Crystal record: SrPtNi4 (P-6m2)

SrPtNi4 was derived from SrPtCu4 (P-6m2; itself a constructed crystal) by replacing Cu by Ni.

Structure relaxed by PBEsol in the program VASP. Also run on that structure: LDA (GPAW). Relaxed separately: the machine-learned potential SevenNet-l3i5 and r2SCAN (GPAW).

Computing times, on virtual CPUs of a shared Intel Xeon server
Method | k-points | One run
PBEsol (VASP) | 9×9×10 | not given
LDA (GPAW) | 9×9×10 | 4.3 min on 4 CPUs
r2SCAN (GPAW) | 9×9×10 | 6.2 min on 8 CPUs
SevenNet-l3i5 | n/a | under 1 s on 1 CPU
One run is the wall time to compute the 6-atom cell from scratch, at fixed geometry with those k-points, plus any analysis of its bands, orbitals and charges, which differs between methods.

The density of states is a broadened average over interpolated bands, and can be 20% or more from the value at the Fermi level itself. Bulk SrPtNi4 was computed with parallel spins. At its relaxed geometry under PBEsol, the lower of two antiparallel starts ends within 15 meV per magnetic atom, so the true order is left open.

data_SrPtNi4
_symmetry_space_group_name_H-M 'P-6m2'
_symmetry_Int_Tables_number 187
_cell_length_a 5.102
_cell_length_b 5.102
_cell_length_c 3.961
_cell_angle_alpha 90
_cell_angle_beta 90
_cell_angle_gamma 120
loop_
_atom_site_label
_atom_site_fract_x
_atom_site_fract_y
_atom_site_fract_z
Ni1 0.6667 0.3333 0
Ni2 0.5065 0.013 0.5
Sr1 0 0 0
Pt1 0.3333 0.6667 0

Property | Method and value
Formation energy (eV/atom) | PBEsol gives −0.108, SevenNet-l3i5 gives −0.169
Spin moment per atom (μB) | PBEsol gives 0.24, r2SCAN gives 0.44, LDA gives 0.17
Volume per atom (Å³) | PBEsol gives 14.88, SevenNet-l3i5 gives 15.75
Bulk modulus (GPa) | SevenNet-l3i5 gives 126
Density of states at E_F (states/eV per atom) | PBEsol gives 1.30, r2SCAN gives 0.86, LDA gives 1.38

It has no band gap in PBEsol, and the states at the Fermi level are mainly Ni d. The hybrid HSE06 in the program VASP has no result, as it failed a test of convergence.

At 0 K, SevenNet-l3i5 finds no imaginary vibration in a supercell of 48 atoms.